Relaxed surfaces of Ni3CdN (Pm-3m)

Miller indices refer to the conventional cell with roughly a = 3.8 Å. A slab's termination, or an adsorbate's site, needn't be the most stable one. Unless it was free, the lattice is the bulk crystal's, which may come from another functional.

A (100) slab (2 Cd, 2 N and 6 Ni atoms), relaxed in r2SCAN with the first 5 atoms held:
10
Lattice="3.8166 0 0 0 3.8166 0 0 0 20.1049" pbc="T T F"
Cd 0 0 5.745
Ni 1.908 1.908 6.055
Ni 1.908 0 7.848
Ni 0 1.908 7.848
N 1.908 1.908 7.848
Cd 0 0 9.759
Ni 1.908 1.908 9.77
Ni 1.908 0 11.622
Ni 0 1.908 11.622
N 1.908 1.908 11.673

A (100) slab with CO added as an adsorbate (1 C, 4 Cd, 4 N, 12 Ni and 1 O atoms), relaxed in r2SCAN with the first 10 atoms held:
22
Lattice="3.8166 3.8166 0 -3.8166 3.8166 0 0 0 20.1049" pbc="T T F"
N -1.908 1.908 5.938
N 1.908 1.908 5.938
Ni 0 1.908 5.989
Ni -1.908 3.817 5.989
Ni 1.908 3.817 5.989
Ni 0 5.725 5.989
Cd 0 0 7.848
Ni -1.908 1.908 7.848
Ni 1.908 1.908 7.848
Cd 0 3.817 7.848
N -1.909 1.909 9.747
Ni 0 1.909 9.781
N 1.908 1.909 9.755
Ni -1.909 3.818 9.781
Ni 1.908 3.816 9.781
Ni -0.001 5.725 9.781
Ni -1.909 1.909 11.533
Ni 1.906 1.91 11.66
Cd 0 0 11.756
Cd -0.001 3.818 11.756
C 1.899 1.918 13.389
O 1.893 1.925 14.541
